Relaxed structures: P4/nmm TaMoN(001) on P213 FeSi(100)

2 cells of TaMoN(001) on 1 of FeSi(100), with [1-10] along [010]; the film is strained by +1.2% and +1.2% in the plane and −0.6% along its normal. The learned potential PET-MAD placed the film on the substrate, for up to three pairs of terminations. DFT then relaxed up to 6 Å on each side of the interface, with the rest of the substrate held and the rest of the film rigid, and the same atoms of each slab alone.

The interface (22 Fe, 8 Mo, 8 N, 22 Si and 8 Ta atoms), relaxed in r2SCAN+rVV10:
68
Lattice="4.3987 0 0 0 4.3987 0 0 0 51.2" pbc="T T F"
Si 3.885 1.784 6.552
Fe 1.69 2.608 6.586
Si 1.798 0.404 7.218
Fe 3.938 3.939 7.428
Fe 0.479 1.694 8.659
Si 2.604 2.604 8.696
Si 0.401 3.992 9.522
Fe 2.691 0.493 9.614
Fe 1.706 2.692 10.812
Si 3.991 1.797 10.91
Si 1.798 0.401 11.705
Fe 3.902 3.902 11.801
Fe 0.497 1.703 13.007
Si 2.601 2.601 13.102
Si 0.401 3.997 13.905
Fe 2.696 0.497 14
Fe 1.703 2.696 15.206
Si 3.997 1.798 15.301
Si 1.798 0.401 16.104
Fe 3.902 3.902 16.199
Fe 0.497 1.703 17.405
Si 2.601 2.601 17.501
Si 0.401 3.997 18.303
Fe 2.696 0.497 18.399
Fe 1.703 2.696 19.605
Si 3.997 1.798 19.7
Si 1.798 0.401 20.503
Fe 3.902 3.902 20.598
Fe 0.497 1.703 21.804
Si 2.601 2.601 21.899
Si 0.401 3.997 22.702
Fe 2.696 0.497 22.797
Fe 1.703 2.696 24.003
Si 3.997 1.798 24.099
Si 1.797 0.403 24.904
Fe 3.904 3.902 24.987
Fe 0.497 1.707 26.196
Si 2.606 2.612 26.304
Si 0.399 3.995 27.102
Fe 2.686 0.504 27.162
Fe 1.701 2.695 28.404
Si 3.996 1.732 28.556
Si 1.694 0.541 29.264
Fe 3.859 3.915 29.364
N 1.675 0.983 31.18
N 3.886 3.039 31.169
Ta 1.682 3.109 31.234
Ta 3.876 0.92 31.49
Mo 1.682 0.907 33.297
Mo 3.882 3.141 33.308
Mo 3.881 0.936 34.797
Mo 1.682 3.118 34.801
Ta 1.683 0.93 36.626
Ta 3.882 3.13 36.626
N 3.881 0.929 36.962
N 1.682 3.129 36.962
N 1.682 0.929 38.867
N 3.882 3.129 38.867
Ta 3.882 0.93 39.204
Ta 1.683 3.129 39.204
Mo 1.675 0.925 41.032
Mo 3.875 3.124 41.032
Mo 3.878 0.925 42.503
Mo 1.678 3.124 42.503
Ta 1.68 0.926 44.315
Ta 3.879 3.125 44.315
N 3.878 0.924 44.678
N 1.679 3.123 44.678

The slab of P213 FeSi(100) alone (22 Fe and 22 Si atoms), relaxed in r2SCAN+rVV10:
44
Lattice="4.3987 0 0 0 4.3987 0 0 0 35.84" pbc="T T F"
Si 3.885 1.784 6.568
Fe 1.69 2.608 6.603
Si 1.798 0.404 7.235
Fe 3.938 3.939 7.445
Fe 0.479 1.694 8.676
Si 2.604 2.604 8.713
Si 0.401 3.992 9.539
Fe 2.691 0.493 9.631
Fe 1.706 2.692 10.829
Si 3.991 1.797 10.927
Si 1.798 0.401 11.722
Fe 3.902 3.902 11.817
Fe 0.497 1.703 13.024
Si 2.601 2.601 13.119
Si 0.401 3.997 13.921
Fe 2.696 0.497 14.017
Fe 1.703 2.696 15.223
Si 3.997 1.798 15.318
Si 1.798 0.401 16.121
Fe 3.902 3.902 16.216
Fe 0.497 1.703 17.422
Si 2.601 2.601 17.517
Si 0.401 3.997 18.32
Fe 2.696 0.497 18.415
Fe 1.703 2.696 19.622
Si 3.997 1.798 19.717
Si 1.798 0.401 20.519
Fe 3.902 3.902 20.615
Fe 0.497 1.703 21.821
Si 2.601 2.601 21.916
Si 0.401 3.997 22.719
Fe 2.696 0.497 22.814
Fe 1.703 2.696 24.02
Si 3.997 1.798 24.115
Si 1.792 0.402 24.921
Fe 3.903 3.903 25.006
Fe 0.495 1.708 26.213
Si 2.601 2.615 26.318
Si 0.417 4 27.124
Fe 2.69 0.508 27.172
Fe 1.714 2.659 28.409
Si 3.983 1.783 28.607
Si 1.733 0.39 29.291
Fe 3.927 3.974 29.261

The strained slab of P4/nmm TaMoN(001) alone (8 Mo, 8 N and 8 Ta atoms), relaxed in r2SCAN+rVV10:
24
Lattice="4.3987 0 0 0 4.3987 0 0 0 26.88" pbc="T T F"
N 1.706 0.983 6.67
N 3.905 3.182 6.669
Ta 3.906 0.984 7.054
Ta 1.707 3.183 7.054
Mo 1.706 0.983 8.848
Mo 3.906 3.183 8.848
Mo 3.906 0.983 10.329
Mo 1.707 3.183 10.329
Ta 1.706 0.983 12.152
Ta 3.905 3.183 12.152
N 3.904 0.982 12.488
N 1.705 3.182 12.488
N 1.705 0.983 14.393
N 3.905 3.182 14.393
Ta 3.905 0.983 14.729
Ta 1.706 3.182 14.729
Mo 1.699 0.978 16.557
Mo 3.898 3.177 16.557
Mo 3.901 0.978 18.028
Mo 1.701 3.177 18.028
Ta 1.703 0.979 19.84
Ta 3.902 3.178 19.84
N 3.901 0.977 20.204
N 1.702 3.176 20.204
